Relaxed structures from a DFT study of As on Al's site in YAl3N4 (Cm)

They can include metastable forms and reference structures, such as a clean host or a free molecule. Learned potentials proposed many of the starting structures, and made any amorphous part.

A periodic cell (Al26AsN36Y9, charge -1, atomic moments summing to 0.6 μB), relaxed in r2SCAN:
72
Lattice="0 -9.8123 0 9.1326 0 5.0285 -8.6343 -4.9061 5.0669" pbc="T T T"
Y 0.115 -9.79 0.077
N 0.016 -8.061 1.334
N 0.028 -1.708 1.338
N 0.136 -4.899 1.399
Al 1.752 -8.155 2.008
Al 1.766 -1.601 2.004
Al 1.85 -4.903 2.105
Al -1.387 -8.145 2.478
Al -1.362 -4.912 2.474
Al -1.376 -1.667 2.49
N -1.197 -9.814 3.423
N 4.753 -4.875 3.39
N -1.261 -6.52 3.506
N -1.256 -3.292 3.51
N 4.837 -7.86 3.597
N 4.941 -1.915 3.597
N 1.267 -8.165 3.898
N -4.661 -6.525 3.943
N 1.297 -1.634 3.91
N -4.634 -9.82 3.957
N 7.269 -9.813 4.043
N 1.31 -4.906 3.978
N -4.634 -3.299 3.961
Al 0.411 -9.808 4.434
Al -5.511 -8.174 4.447
Al -5.634 -4.907 4.392
Al 6.366 -4.907 4.427
Al -5.511 -11.464 4.46
Al 6.398 -8.13 4.514
Al 0.39 -6.543 4.472
Al 0.398 -3.275 4.468
Al 6.49 -1.682 4.588
Y 3.247 -8.24 4.926
Y -8.582 -11.388 5.038
Y -2.693 -9.807 5.008
Y 3.277 -4.965 5.019
Y 3.257 -1.665 4.983
Y -2.742 -13.135 5.145
Y -8.552 -8.215 5.058
Y -2.766 -6.49 5.118
N -6.349 -4.855 6.164
N 3.388 -9.859 6.341
N 3.345 -6.62 6.341
N 3.361 -3.292 6.346
N -2.548 -11.431 6.358
N -2.535 -8.177 6.361
N -5.829 -11.439 6.501
N 0.128 -9.816 6.471
N -5.831 -8.163 6.509
N 0.099 -6.561 6.497
N 6.012 -4.921 6.482
N 0.096 -3.261 6.487
N 6.024 -8.184 6.554
N -2.511 -4.91 6.61
N 6.033 -1.662 6.557
Al -0.842 -11.436 7.119
Al 5.063 -9.823 7.116
Al -0.833 -8.189 7.127
Al 5.036 -6.574 7.109
Al 5.052 -3.288 7.126
Al -0.757 -4.915 7.26
Al 1.911 -9.832 7.445
Al 1.865 -6.582 7.427
Al 1.861 -3.275 7.428
Al -4.019 -11.393 7.502
Al -4.017 -8.222 7.465
As -4.056 -5.295 7.584
N 1.91 -4.926 8.333
N 2.032 -11.469 8.434
N 2.03 -8.205 8.435
N -1.334 -11.404 8.986
N -1.311 -8.223 9.011

A periodic cell (Al26AsN36Y9, charge +1, atomic moments summing to 0.8 μB), relaxed in r2SCAN:
72
Lattice="0 -9.8123 0 9.1326 0 5.0285 -8.6343 -4.9061 5.0669" pbc="T T T"
N 0.061 -8.118 1.329
N 0.061 -1.699 1.33
N 0.146 -4.909 1.355
Al 1.759 -8.145 2.057
Al 1.843 -4.908 2.101
Al 1.76 -1.669 2.056
Al -1.373 -8.17 2.459
Al -1.34 -4.908 2.456
Al -1.374 -1.647 2.46
N -1.215 -9.815 3.43
N 4.7 -4.909 3.429
N 4.835 -8.208 3.456
N -1.239 -6.54 3.463
N -1.238 -3.277 3.463
N 4.838 -1.611 3.456
N 1.286 -8.179 3.937
N 1.288 -1.635 3.938
N -4.639 -9.812 3.967
N -4.64 -6.53 3.956
N 1.273 -4.907 3.963
N -4.64 -3.283 3.957
Al -5.582 -4.908 4.382
Al -5.523 -11.454 4.469
Al 0.395 -9.814 4.456
Al -5.522 -8.172 4.469
Al 6.427 -8.188 4.537
Al 0.389 -6.547 4.466
Al 6.313 -4.909 4.466
Al 0.39 -3.269 4.466
Al 6.429 -1.629 4.537
Y -2.704 -9.816 5.039
Y 3.224 -8.184 5.013
Y 3.226 -1.632 5.012
Y -2.723 -6.523 5.057
Y -8.521 -4.909 5.115
Y 3.195 -4.909 5.051
Y -2.724 -3.297 5.057
N -6.205 -4.907 6.286
N -2.578 -11.468 6.379
N 3.347 -9.815 6.357
N -2.578 -8.164 6.38
N 3.36 -6.57 6.36
N 3.36 -3.247 6.361
N -5.816 -11.464 6.54
N 0.09 -9.814 6.503
N -5.817 -8.164 6.541
N 6.012 -8.182 6.511
N 0.103 -6.559 6.499
N -2.477 -4.909 6.506
N 6.019 -4.907 6.496
N 0.103 -3.257 6.497
N 6.011 -1.634 6.51
Al -0.869 -11.448 7.128
Al 5.044 -9.814 7.128
Al -0.869 -8.181 7.13
Al 5.057 -6.544 7.116
Al 5.057 -3.27 7.117
Al -0.728 -4.909 7.213
Al -4.045 -11.433 7.487
Al 1.872 -9.814 7.477
Al -4.046 -8.198 7.487
Al 1.867 -6.568 7.457
As -3.954 -4.91 7.542
Al 1.867 -3.248 7.458
N 1.95 -4.908 8.371
N 2.007 -11.448 8.466
N 2.008 -8.181 8.465
N -1.436 -11.44 9.003
N -1.435 -8.189 9.004
N -1.335 -4.908 9.067
Y 0.496 -11.419 10.065
Y 0.498 -8.21 10.065

A periodic cell (Al26AsN36Y9, charge +2), relaxed in r2SCAN:
72
Lattice="0 -9.8123 0 9.1326 0 5.0285 -8.6343 -4.9061 5.0669" pbc="T T T"
Y 0.04 -9.815 0.042
N 0.165 -8.174 1.365
N 0.146 -4.908 1.353
N 0.165 -1.643 1.365
Al 1.872 -8.163 2.09
Al 1.865 -4.906 2.064
Al 1.871 -1.649 2.091
Al -1.335 -8.19 2.449
Al -1.358 -4.91 2.43
Al -1.335 -1.633 2.449
N -1.216 -9.818 3.435
N 4.731 -8.184 3.417
N -1.239 -6.547 3.43
N 4.719 -4.909 3.417
N -1.237 -3.276 3.431
N 4.732 -1.635 3.417
N 1.28 -4.905 3.935
N -4.627 -9.81 3.959
N 1.279 -8.166 3.972
N -4.642 -6.542 3.953
N -4.643 -3.266 3.953
N 1.279 -1.644 3.973
Al 0.398 -6.527 4.375
Al 0.399 -3.284 4.376
Al -5.518 -11.435 4.482
Al 0.392 -9.812 4.469
Al -5.517 -8.187 4.483
Al 6.308 -8.121 4.469
Al -5.509 -4.904 4.492
Al 6.315 -4.905 4.469
Al 6.309 -1.69 4.468
Y -2.704 -9.813 5.047
Y 3.223 -8.178 5.037
Y -2.728 -6.547 5.027
Y 3.214 -4.908 5.021
Y -2.729 -3.268 5.026
Y 3.224 -1.638 5.037
Y -8.618 -11.448 5.073
Y -8.617 -8.179 5.072
N -2.559 -11.468 6.385
N 3.357 -9.815 6.381
N -2.559 -8.159 6.385
N 3.359 -6.538 6.379
N -2.49 -4.906 6.438
N 3.357 -3.278 6.379
N -5.808 -11.446 6.521
N 0.099 -9.812 6.52
N -5.808 -8.178 6.521
N 6.04 -8.186 6.468
N -5.78 -4.906 6.528
N 6.021 -4.906 6.488
N 6.039 -1.627 6.468
N 0.079 -6.468 6.578
N 0.078 -3.344 6.583
Al 5.063 -9.813 7.118
Al 5.068 -6.537 7.11
Al 5.067 -3.274 7.11
Al -0.893 -11.408 7.173
Al -0.892 -8.215 7.171
As -0.856 -4.906 7.16
Al -4.048 -11.445 7.499
Al 1.884 -9.816 7.497
Al -4.049 -8.185 7.499
Al -4.063 -4.91 7.543
Al 1.959 -6.535 7.56
Al 1.956 -3.284 7.558
N 2.001 -11.449 8.48
N 2.002 -8.183 8.48
N 2.014 -4.91 8.521
N -1.424 -11.436 9.016
N -1.422 -8.186 9.015
N -1.383 -4.904 8.957

A periodic cell (Al26AsN36Y9), relaxed in r2SCAN:
72
Lattice="0 -9.8123 0 9.1326 0 5.0285 -8.6343 -4.9061 5.0669" pbc="T T T"
N 0.143 -8.23 1.295
N 0.145 -4.907 1.341
N 0.143 -1.585 1.297
Al 1.864 -8.213 2.044
Al 1.865 -1.602 2.043
Al 1.857 -4.907 2.067
Al -1.335 -8.182 2.441
Al -1.347 -4.906 2.434
Al -1.337 -1.629 2.441
Al 4.681 -9.815 2.586
N -1.223 -9.812 3.437
N -1.214 -6.537 3.43
N 4.722 -4.909 3.411
N -1.215 -3.273 3.428
N 4.668 -8.124 3.462
N 4.67 -1.693 3.461
N 1.281 -8.197 3.893
N 1.311 -4.906 3.932
N 1.284 -1.614 3.894
N -4.647 -9.813 3.977
N -4.611 -6.53 4.014
N -4.611 -3.283 4.014
Al 0.393 -9.813 4.429
N 6.84 -9.813 4.358
Al 0.422 -6.56 4.389
Al 0.423 -3.252 4.387
Al -5.511 -11.452 4.494
Al -5.511 -8.173 4.494
Al -5.52 -4.908 4.529
Al 6.329 -4.908 4.456
Al 6.224 -8.119 4.594
Al 6.226 -1.695 4.594
Y -2.719 -9.814 5.039
Y 3.238 -4.907 5.037
Y -8.616 -11.454 5.067
Y 3.161 -11.454 5.054
Y -8.614 -8.171 5.066
Y 3.158 -8.171 5.054
Y -2.668 -6.512 5.082
Y -2.668 -3.304 5.082
N -2.569 -11.463 6.388
N 3.358 -9.812 6.383
N -2.568 -8.165 6.388
N 0.182 -6.662 6.38
N 3.386 -6.532 6.391
N 3.384 -3.282 6.393
N 0.178 -3.155 6.38
N -5.828 -11.45 6.508
N 0.105 -9.813 6.513
N -5.827 -8.179 6.507
N -5.721 -4.908 6.547
N 6.027 -4.906 6.504
N 5.999 -8.125 6.604
N -2.392 -4.909 6.551
N 5.996 -1.687 6.602
Al -0.863 -11.426 7.135
Al 5.063 -9.812 7.135
Al -0.862 -8.203 7.135
Al 5.067 -6.525 7.173
As -0.692 -4.91 7.235
Al 5.066 -3.287 7.173
Al -4.065 -11.444 7.5
Al 1.887 -9.813 7.504
Al -4.064 -8.185 7.5
Al 1.929 -6.546 7.503
Al 1.928 -3.268 7.504
N 2.014 -11.452 8.479
N 2.014 -8.175 8.479
N 2.033 -4.907 8.488
N -1.426 -11.461 9.018
N -1.426 -8.166 9.018
Y 0.333 -4.91 9.966

A periodic cell (Al26AsN36Y9, charge -2), relaxed in r2SCAN:
72
Lattice="0 -9.8123 0 9.1326 0 5.0285 -8.6343 -4.9061 5.0669" pbc="T T T"
N 0.128 -8.262 1.216
N 0.11 -1.526 1.184
N 0.186 -4.882 1.333
Al 1.838 -8.221 2.011
Al 1.816 -1.554 1.991
Al 1.89 -4.886 2.067
Al -1.33 -8.167 2.39
Al -1.305 -4.882 2.428
Al -1.303 -1.597 2.416
Al 4.591 -9.868 2.659
N -1.24 -9.768 3.418
N -1.174 -6.53 3.365
N 4.745 -4.933 3.389
N -1.196 -3.235 3.393
N 4.627 -8.118 3.488
N 4.543 -1.754 3.579
N 1.27 -8.159 3.849
N 1.214 -1.556 3.778
N 1.368 -4.877 3.926
N -4.598 -9.793 3.993
N -4.604 -6.514 4.004
N -4.571 -3.279 4.048
N 7.188 -3.254 3.959
Al 0.38 -9.768 4.378
N 6.741 -9.829 4.404
Al 0.42 -6.508 4.398
Al 6.349 -4.918 4.439
Al 0.414 -3.238 4.439
Al -5.461 -11.439 4.522
Al -5.483 -8.162 4.502
Al -5.516 -4.895 4.545
Al 6.207 -8.131 4.575
Al 6.159 -1.693 4.632
Y -2.641 -6.555 5.037
Y 3.289 -4.874 5.045
Y 2.955 -11.507 5.139
Y -8.591 -11.44 5.064
Y -2.679 -9.867 5.066
Y 3.117 -8.161 5.06
Y -2.614 -3.416 5.111
N 0.598 -12.544 6.307
N -2.495 -11.543 6.399
N 3.369 -9.815 6.382
N -2.59 -8.19 6.399
N 0.249 -6.797 6.386
N 3.4 -6.521 6.38
N 3.489 -3.297 6.436
N -5.801 -11.443 6.507
N 0.116 -9.742 6.523
N -5.826 -8.154 6.491
N -5.769 -4.896 6.549
N 6.067 -4.907 6.499
N 5.993 -8.106 6.604
N -2.662 -5.059 6.566
N 6.023 -1.676 6.645
As -0.721 -4.953 6.652
Al -0.74 -11.412 7.096
Al 5.086 -9.813 7.126
Al -0.877 -8.195 7.144
Al 5.08 -6.513 7.166
Al 5.136 -3.274 7.207
Al -4.029 -11.476 7.499
Al 1.907 -9.795 7.521
Al -4.081 -8.173 7.521
Al 1.943 -6.534 7.502
Al 1.994 -3.215 7.506
N 2.083 -11.408 8.539
N 2.049 -8.159 8.492
N 2.055 -4.888 8.466
N -1.393 -11.466 9.008
Y 0.227 -4.884 9.774
Y 0.514 -8.157 10.07

A periodic cell (Al26AsN36Y9, charge -4), relaxed in r2SCAN:
72
Lattice="0 -9.8123 0 9.1326 0 5.0285 -8.6343 -4.9061 5.0669" pbc="T T T"
N 0.081 -8.226 1.175
N 0.139 -4.766 1.233
N 0.032 -1.559 1.188
N 2.628 -9.776 1.558
Al 1.745 -8.194 2.005
Al 1.834 -4.81 1.999
Al 1.727 -1.548 1.992
Al -1.284 -8.181 2.415
Al -1.374 -1.585 2.404
Al 4.351 -9.863 2.529
Al 4.531 -6.607 2.514
Al -1.266 -4.778 2.456
Al 4.449 -3.347 2.496
N -1.184 -6.468 3.346
N -1.251 -9.776 3.458
N 4.553 -8.214 3.519
N 4.565 -4.98 3.523
N -1.206 -3.159 3.479
N 4.576 -1.722 3.494
N 1.264 -11.307 3.836
N 1.16 -8.141 3.799
N 1.259 -4.729 3.777
N -4.616 -6.604 3.922
N -4.65 -9.808 3.977
N 7.159 -6.547 4.038
N 6.994 -3.346 4.023
N -4.379 -12.947 4.117
N 6.877 -9.827 4.236
Al 0.483 -6.418 4.332
Al 0.357 -9.733 4.4
Al 0.464 -3.107 4.38
Al -5.475 -11.473 4.509
Al -5.467 -8.183 4.535
Al 6.188 -8.199 4.579
Al 6.19 -4.952 4.591
Al 6.167 -1.645 4.562
Al -5.123 -4.833 4.789
Y -2.759 -10.151 5.017
Y 9.126 -6.486 5.025
Y 3.093 -11.427 5.106
Y 2.982 -8.034 5.124
Y -2.649 -6.758 5.067
Y 3.035 -4.898 5.172
Y -2.127 -3.617 5.517
N 1.364 -6.414 6.047
N -3.514 -5.097 5.991
N 0.37 -12.72 6.343
N 3.835 -6.497 6.309
N 3.348 -9.738 6.375
N -2.799 -8.481 6.376
N 3.479 -3.227 6.441
N -5.869 -11.417 6.51
N -5.868 -8.114 6.501
N -2.525 -11.616 6.569
N 5.983 -11.43 6.6
N 0.079 -9.738 6.61
N 6.109 -8.181 6.616
N 6.15 -4.826 6.596
As -0.353 -6.064 6.836
Al 5.063 -9.761 7.135
Al -0.777 -11.416 7.204
Al -1.168 -8.368 7.239
Al 5.352 -6.513 7.198
Al 5.141 -3.236 7.286
Al 1.915 -9.741 7.549
Al 1.966 -3.222 7.512
Al 2.52 -6.432 7.628
N 2.036 -11.397 8.512
N 2.114 -8.118 8.503
N 2.296 -4.796 8.572
Y 0.379 -4.891 9.74
Y 0.425 -8.092 9.91

A periodic cell (Al26AsN36Y9, charge -3, atomic moments summing to 0.7 μB), relaxed in r2SCAN:
72
Lattice="0 -9.8123 0 9.1326 0 5.0285 -8.6343 -4.9061 5.0669" pbc="T T T"
N 0.088 -8.193 1.21
N 0.15 -4.784 1.241
N 0.045 -1.57 1.232
N 2.601 -9.774 1.55
Al 1.755 -8.174 2.021
Al 1.847 -4.815 2.003
Al 1.736 -1.561 2.024
Al -1.376 -11.394 2.421
Al -1.292 -8.174 2.422
Al -1.266 -4.785 2.449
Al 4.33 -9.861 2.51
Al 4.532 -6.603 2.512
Al 4.468 -3.328 2.506
N -1.194 -6.467 3.36
N -1.244 -9.768 3.463
N 4.579 -8.231 3.512
N 4.572 -4.972 3.526
N -1.205 -3.167 3.463
N 4.605 -1.694 3.49
N 1.175 -8.129 3.82
N 1.263 -4.731 3.781
N 1.277 -11.313 3.869
N -4.638 -6.608 3.903
N -4.643 -9.803 3.983
N 7.16 -6.554 4.02
N -4.381 -12.956 4.099
N 7.013 -3.353 4.051
N 6.985 -9.843 4.187
Al 0.485 -6.407 4.291
Al 0.367 -9.734 4.416
Al 0.456 -3.115 4.391
Al -5.465 -11.472 4.506
Al -5.479 -8.19 4.54
Al 6.224 -8.208 4.541
Al 6.195 -4.963 4.591
Al 6.195 -1.649 4.554
Al -5.147 -4.833 4.777
Y -2.755 -10.096 5.033
Y -2.695 -6.737 5.047
Y 3.124 -11.428 5.107
Y 3.008 -8.045 5.113
Y 3.032 -4.901 5.167
Y -2.232 -3.577 5.441
N -3.545 -5.097 5.974
N 1.276 -6.419 6.076
N 3.801 -6.504 6.31
N 0.342 -12.748 6.354
N 3.349 -9.736 6.377
N -2.76 -8.431 6.397
N 3.474 -3.235 6.437
N -2.544 -11.591 6.549
N -5.857 -11.419 6.516
N -5.852 -8.114 6.511
N 5.992 -11.418 6.576
N 0.07 -9.732 6.606
N 6.111 -8.196 6.578
N 6.145 -4.84 6.587
As -0.418 -6.071 6.799
Al 5.06 -9.763 7.141
Al -0.798 -11.432 7.194
Al 5.338 -6.524 7.17
Al -1.157 -8.386 7.291
Al 5.142 -3.239 7.265
Al 1.911 -9.748 7.543
Al 1.954 -3.219 7.503
Al 2.526 -6.46 7.651
N 2.041 -11.402 8.511
N 2.096 -8.13 8.512
N 2.275 -4.81 8.546
Y 0.466 -4.881 9.837
Y 0.433 -8.089 9.951
Y 0.487 -11.395 10.084

A periodic cell (Al26AsN36Y9, charge -1, atomic moments summing to 0.6 μB), relaxed in r2SCAN:
72
Lattice="0 -9.8123 0 9.1326 0 5.0285 -8.6343 -4.9061 5.0669" pbc="T T T"
N 0.124 -8.217 1.261
N 0.171 -4.908 1.316
N 0.125 -1.599 1.264
Al 1.843 -8.205 2.01
Al 1.845 -1.61 2.011
Al 1.878 -4.907 2.058
Al -1.319 -8.176 2.446
Al -1.303 -4.907 2.432
Al -1.322 -1.637 2.442
Al 4.454 -9.812 2.583
N -1.238 -9.814 3.431
N -1.188 -6.533 3.424
N 4.722 -4.907 3.412
N -1.187 -3.277 3.42
N 4.591 -8.13 3.519
N 4.596 -1.686 3.512
N 1.269 -8.222 3.807
N 1.277 -1.59 3.812
N 1.336 -4.907 3.903
N -4.606 -9.813 3.995
N -4.566 -6.528 4.027
N -4.564 -3.287 4.027
N 6.817 -9.812 4.328
Al 0.394 -9.814 4.394
Al 0.454 -6.579 4.401
Al 6.337 -4.907 4.442
Al 0.454 -3.234 4.399
Al -5.484 -11.458 4.496
Al -5.484 -8.169 4.498
Al -5.513 -4.907 4.49
Al 6.176 -8.087 4.606
Al 6.179 -1.728 4.602
Y 3.059 -11.479 5.111
Y -2.685 -9.812 5.085
Y 3.046 -8.143 5.112
Y -2.625 -6.503 5.103
Y 3.239 -4.909 5.056
Y -2.62 -3.31 5.102
N 0.389 -12.75 6.282
N 0.405 -6.886 6.28
N -2.553 -11.482 6.416
N 3.372 -9.811 6.392
N -2.548 -8.143 6.415
N 3.443 -6.515 6.419
N 3.438 -3.299 6.419
N -5.81 -11.457 6.5
N 0.12 -9.815 6.512
N -5.808 -8.171 6.499
N -5.803 -4.907 6.501
N 6.072 -4.906 6.508
N 6.022 -8.142 6.599
N -2.662 -4.904 6.586
N 6.018 -1.672 6.593
Al -0.791 -11.459 7.092
Al -0.784 -8.167 7.091
Al 5.069 -9.811 7.153
Al 5.108 -6.523 7.18
Al 5.104 -3.291 7.181
Al -4.063 -11.459 7.52
Al 1.893 -9.814 7.516
Al -4.059 -8.169 7.519
Al 1.901 -6.554 7.454
Al 1.895 -3.261 7.452
As -1.12 -4.907 7.587
N 2.049 -11.453 8.495
N 2.05 -8.175 8.495
N 2.023 -4.908 8.472
N -1.44 -11.468 9.015
N -1.436 -8.158 9.016
Y 0.385 -4.909 9.973
Y 0.513 -11.449 10.061
Y 0.516 -8.179 10.063

A periodic cell (Al26AsN36Y9, charge +1, atomic moments summing to 0.7 μB), relaxed in r2SCAN:
72
Lattice="0 -9.8123 0 9.1326 0 5.0285 -8.6343 -4.9061 5.0669" pbc="T T T"
N 0.16 -8.192 1.33
N 0.148 -4.908 1.341
N 0.158 -1.624 1.33
Al 1.871 -8.183 2.067
Al 1.858 -4.907 2.068
Al 1.87 -1.631 2.065
Al -1.329 -8.183 2.441
Al -1.344 -4.907 2.432
Al -1.331 -1.63 2.441
N -1.214 -9.813 3.429
N 4.701 -8.161 3.435
N -1.225 -6.544 3.427
N 4.713 -4.907 3.418
N -1.226 -3.271 3.426
N 4.701 -1.653 3.432
N 1.287 -8.181 3.927
N 1.29 -4.905 3.938
N 1.288 -1.632 3.926
N -4.633 -9.812 3.965
N -4.618 -6.539 3.977
N -4.618 -3.274 3.977
N 7.071 -9.813 4.102
Al 0.401 -9.814 4.443
Al 0.409 -6.549 4.396
Al 0.408 -3.264 4.396
Al -5.512 -11.445 4.485
Al -5.514 -8.181 4.485
Al 6.273 -8.119 4.517
Al -5.509 -4.907 4.487
Al 6.318 -4.907 4.459
Al 6.272 -1.694 4.515
Y 3.194 -11.452 5.043
Y -2.709 -9.816 5.039
Y 3.193 -8.176 5.043
Y 3.218 -4.909 5.037
Y -8.62 -11.446 5.061
Y -8.619 -8.181 5.061
Y -2.692 -6.528 5.056
Y -2.692 -3.284 5.056
N -2.57 -11.46 6.387
N 3.357 -9.814 6.38
N -2.57 -8.167 6.385
N 3.375 -6.541 6.383
N 3.373 -3.276 6.384
N 0.14 -12.99 6.453
N -5.815 -11.448 6.514
N 0.104 -9.813 6.506
N -5.815 -8.179 6.514
N 6.024 -8.166 6.517
N 0.141 -6.637 6.454
N -5.756 -4.907 6.521
N -2.447 -4.907 6.505
N 6.03 -4.906 6.494
N 6.022 -1.647 6.516
Al -0.876 -11.406 7.143
Al 5.058 -9.813 7.127
Al -0.876 -8.221 7.144
Al 5.072 -6.535 7.132
Al 5.07 -3.277 7.131
As -0.799 -4.908 7.245
Al -4.058 -11.442 7.5
Al 1.884 -9.814 7.498
Al -4.058 -8.184 7.5
Al 1.928 -6.551 7.512
Al 1.926 -3.264 7.513
Al -4.037 -4.906 7.575
N 2.012 -11.448 8.48
N 2.011 -8.179 8.479
N 2.015 -4.908 8.482
N -1.427 -11.447 9.009
N -1.427 -8.178 9.009
Y 0.49 -4.909 10.07

A periodic cell (Al26AsN36Y9, charge +2), relaxed in r2SCAN:
72
Lattice="0 -9.8123 0 9.1326 0 5.0285 -8.6343 -4.9061 5.0669" pbc="T T T"
N 0.169 -8.184 1.313
N 0.157 -4.934 1.303
N 0.17 -1.685 1.314
Al 1.86 -8.227 2.032
Al 1.861 -1.635 2.035
Al 1.84 -4.931 2.089
Al -1.314 -8.131 2.39
Al -1.319 -4.932 2.416
Al -1.313 -1.734 2.392
N -1.201 -9.839 3.357
N -1.185 -6.558 3.428
N 4.705 -4.93 3.421
N -1.184 -3.309 3.429
N 4.684 -8.201 3.465
N 4.685 -1.659 3.463
N -4.73 -9.836 3.947
N 1.203 -11.372 3.962
N 1.21 -8.288 3.958
N -4.603 -6.535 3.972
N 1.304 -4.928 3.966
N -4.603 -3.325 3.974
As 0.297 -9.827 4.429
Al 6.327 -8.193 4.427
Al 6.323 -4.929 4.416
Al 6.327 -1.669 4.428
Al 0.37 -6.527 4.497
Al -5.513 -4.931 4.465
Al 0.374 -3.328 4.495
Al -5.474 -11.579 4.609
Al -5.472 -8.093 4.609
Y -2.693 -6.525 5.041
Y -2.69 -3.333 5.043
Y 3.181 -11.458 5.06
Y -2.726 -9.837 5.051
Y 3.179 -8.219 5.062
Y 3.25 -4.93 5.056
N -0.233 -9.844 6.175
N -2.659 -11.496 6.357
N 3.534 -9.839 6.357
N -2.658 -8.175 6.356
N 3.378 -6.588 6.381
N -2.558 -4.931 6.433
N 3.38 -3.275 6.385
N 6.095 -8.178 6.494
N 0.105 -6.583 6.496
N -5.811 -4.931 6.519
N 6.042 -4.93 6.477
N 0.108 -3.282 6.495
N 6.097 -1.684 6.494
N -5.826 -11.494 6.577
N -5.826 -8.178 6.577
Al 5.231 -9.838 7.046
Al -0.938 -11.505 7.066
Al -0.933 -8.178 7.058
Al 5.082 -6.559 7.12
Al 5.085 -3.303 7.124
Al -0.854 -4.931 7.154
Al -4.069 -11.481 7.534
Al -4.069 -8.191 7.533
Al 1.906 -6.577 7.499
Al -4.04 -4.93 7.535
Al 1.906 -3.287 7.501
Al 2.674 -9.835 7.936
N 2.108 -11.501 8.531
N 2.106 -8.172 8.535
N 2.003 -4.933 8.464
N -1.426 -11.46 8.937
N -1.426 -8.208 8.93
N -1.426 -4.93 9.009
Y 0.506 -11.463 10.027
Y 0.502 -8.217 10.028
Y 0.5 -4.935 10.079

A periodic cell (Al26AsN36Y9, charge -1, atomic moments summing to 0.7 μB), relaxed in r2SCAN:
72
Lattice="0 -9.8123 0 9.1326 0 5.0285 -8.6343 -4.9061 5.0669" pbc="T T T"
Y -0.042 -9.8 0.089
N 0.124 -4.894 1.323
N 0.145 -8.114 1.371
N 0.144 -1.673 1.372
Al 1.874 -8.125 2.072
Al 1.832 -4.891 2.064
Al 1.869 -1.652 2.075
Al -1.474 -8.094 2.295
Al -1.474 -1.691 2.296
Al -1.358 -4.892 2.443
N -1.91 -9.798 2.81
N 4.682 -8.159 3.385
N -1.244 -6.545 3.424
N 4.717 -4.894 3.434
N -1.25 -3.239 3.426
N 4.677 -1.628 3.388
N 1.415 -8 3.924
N 1.222 -4.883 3.928
N 1.387 -1.751 3.937
N 7.184 -9.802 3.958
N -4.627 -6.504 3.967
N 7.192 -6.537 3.961
N -4.633 -3.282 3.968
N 7.191 -3.252 3.959
N -4.543 -9.797 4.109
Al 6.283 -8.14 4.426
Al 6.28 -1.649 4.427
Al -5.455 -11.421 4.524
Al -5.453 -8.174 4.527
Al 0.375 -6.511 4.454
Al -5.544 -4.896 4.496
Al 6.312 -4.895 4.477
Al 0.366 -3.269 4.459
As 0.641 -9.793 4.704
Y -2.439 -9.8 4.943
Y 3.154 -4.905 4.986
Y -2.716 -13.068 5.057
Y 3.296 -11.396 5.144
Y 3.306 -8.212 5.147
Y -2.715 -6.54 5.061
N 5.915 -8.004 6.34
N 5.919 -1.788 6.341
N -2.537 -11.405 6.378
N -2.535 -8.201 6.382
N 3.301 -6.484 6.387
N -2.567 -4.895 6.4
N 3.296 -3.316 6.382
N -5.805 -11.421 6.529
N -5.809 -8.174 6.536
N 0.091 -6.538 6.533
N -5.84 -4.892 6.523
N 6.012 -4.891 6.502
N 0.09 -3.252 6.535
N 3.528 -9.808 6.552
N 0.173 -9.807 6.942
Al 5.014 -6.479 7.102
Al 5.01 -3.307 7.103
Al -0.871 -11.439 7.207
Al 5.325 -9.803 7.222
Al -0.867 -8.167 7.207
Al -0.872 -4.895 7.165
Al -4.036 -11.41 7.485
Al -4.037 -8.188 7.486
Al 1.868 -6.521 7.528
Al -4.069 -4.894 7.494
Al 1.868 -3.275 7.531
Al 2.013 -9.805 7.624
N 2.08 -11.474 8.538
N 2.084 -8.135 8.536
N 1.946 -4.899 8.54
Y 0.516 -11.428 10.061
Y 0.518 -8.166 10.057

A periodic cell (Al26AsN36Y9, charge -1, atomic moments summing to 0.6 μB), relaxed in r2SCAN:
72
Lattice="0 -9.8123 0 9.1326 0 5.0285 -8.6343 -4.9061 5.0669" pbc="T T T"
N 0.197 -8.089 1.244
N 0.182 -1.72 1.245
N 0.171 -4.899 1.303
Al 1.905 -8.062 2.004
Al 1.898 -1.678 1.965
Al 1.878 -4.885 2.053
Al -1.283 -8.108 2.344
Al -1.338 -1.715 2.308
Al -1.313 -4.902 2.421
N -1.154 -9.826 3.145
N -1.202 -6.53 3.423
N -1.225 -3.265 3.416
N 4.687 -1.614 3.439
N 4.692 -8.188 3.454
N 4.706 -4.897 3.469
N 1.477 -7.789 3.777
N 1.321 -1.784 3.801
N 1.278 -4.827 3.931
N -4.496 -9.813 4.006
N 7.224 -9.809 3.994
N -4.532 -6.52 3.998
N -4.541 -3.289 3.989
N 7.105 -6.588 4.053
N 7.096 -3.212 4.053
As 0.307 -10.082 4.374
Al 0.426 -6.459 4.422
Al -5.401 -11.451 4.533
Al -5.391 -8.167 4.537
Al 6.291 -8.201 4.513
Al -5.452 -4.905 4.485
Al 6.294 -4.907 4.521
Al 0.372 -3.286 4.459
Al 6.285 -1.599 4.504
Y -2.51 -9.837 5.002
Y 3.15 -8.231 5.049
Y 3.183 -4.956 5.037
Y -2.643 -13.065 5.104
Y 3.184 -11.459 5.055
Y -2.625 -6.551 5.1
Y -8.575 -4.897 5.072
N -2.537 -11.404 6.439
N 3.361 -9.864 6.438
N -2.51 -8.233 6.414
N 3.407 -6.581 6.386
N -2.539 -4.903 6.441
N 3.394 -3.304 6.369
N -5.723 -11.39 6.491
N -5.729 -8.18 6.523
N 6.039 -8.193 6.528
N -5.807 -4.891 6.493
N 6.043 -4.913 6.529
N 6.007 -1.64 6.503
N 0.129 -6.551 6.572
N 0.126 -3.245 6.557
Al 5.098 -6.553 7.145
Al 5.087 -3.29 7.143
Al 5.077 -9.818 7.151
Al -0.835 -4.902 7.195
Al -0.876 -11.398 7.285
Al -0.872 -8.199 7.305
N 0.125 -9.797 7.426
Al -4.021 -11.431 7.541
Al -3.998 -8.189 7.536
Al 1.955 -6.56 7.527
Al -4.057 -4.894 7.518
Al 1.948 -3.276 7.526
Al 1.971 -9.823 7.674
N 2.176 -11.516 8.547
N 2.064 -4.916 8.487
N 2.187 -8.134 8.556
Y 0.508 -8.238 9.946
Y 0.509 -11.383 9.955
